Relaxed surfaces of Pd (P63/mmc)

Miller indices refer to the conventional cell with roughly a = 2.8 Å, c = 4.6 Å. A slab's termination, or an adsorbate's site, needn't be the most stable one. Unless it was free, the lattice is the bulk crystal's, which may come from another functional.

A (0001) slab (Pd6, net moment 2.5 μB), relaxed in r2SCAN:
6
Lattice="2.7491 0 0 -1.3746 2.3808 0 0 0 25.7646" pbc="T T F"
Pd 1.375 0.794 7.164
Pd 0 1.587 9.446
Pd 1.375 0.794 11.731
Pd 0 1.587 14.034
Pd 1.375 0.794 16.319
Pd 0 1.587 18.601

A (10-10) slab (Pd14, net moment 5.9 μB), relaxed in r2SCAN:
14
Lattice="2.7491 0 0 0 4.5939 0 0 0 29.3584" pbc="T T F"
Pd 1.375 3.445 7.274
Pd 0 1.148 7.863
Pd 0 3.445 9.588
Pd 1.375 1.148 10.288
Pd 1.375 3.445 11.926
Pd 0 1.148 12.676
Pd 0 3.445 14.301
Pd 1.375 1.148 15.057
Pd 1.375 3.445 16.683
Pd 0 1.148 17.433
Pd 0 3.445 19.07
Pd 1.375 1.148 19.77
Pd 1.375 3.445 21.496
Pd 0 1.148 22.084

A (10-11) slab (Pd14, net moment 6 μB), relaxed in r2SCAN:
14
Lattice="2.7491 0 0 1.3746 5.1741 0 0 0 27.3151" pbc="T T F"
Pd 2.749 2.358 7.198
Pd 1.375 4.753 7.482
Pd 1.375 1.218 9.258
Pd 2.749 3.64 9.618
Pd 2.749 0.131 11.368
Pd 1.375 2.536 11.717
Pd 2.749 4.215 13.483
Pd 2.749 1.448 13.832
Pd 1.375 3.127 15.598
Pd 1.375 0.358 15.947
Pd 2.749 2.023 17.697
Pd 1.375 4.445 18.057
Pd 1.375 0.91 19.833
Pd 2.749 3.305 20.117

A (20-21) slab (Pd18, net moment 7.7 μB), relaxed in r2SCAN:
18
Lattice="2.7491 0 0 1.3746 9.4912 0 0 0 23.6908" pbc="T T F"
Pd 1.375 0.88 7.297
Pd 1.375 7.986 7.378
Pd 1.375 5.364 8.294
Pd 2.749 2.976 8.418
Pd 2.749 0.294 9.529
Pd 2.749 7.357 9.634
Pd 2.749 4.739 10.61
Pd 1.375 2.343 10.767
Pd 2.749 9.205 11.782
Pd 1.375 6.791 11.909
Pd 1.375 4.162 12.924
Pd 2.749 1.767 13.081
Pd 1.375 8.639 14.057
Pd 2.749 6.211 14.162
Pd 2.749 3.529 15.273
Pd 1.375 1.141 15.397
Pd 2.749 8.01 16.313
Pd 1.375 5.625 16.394
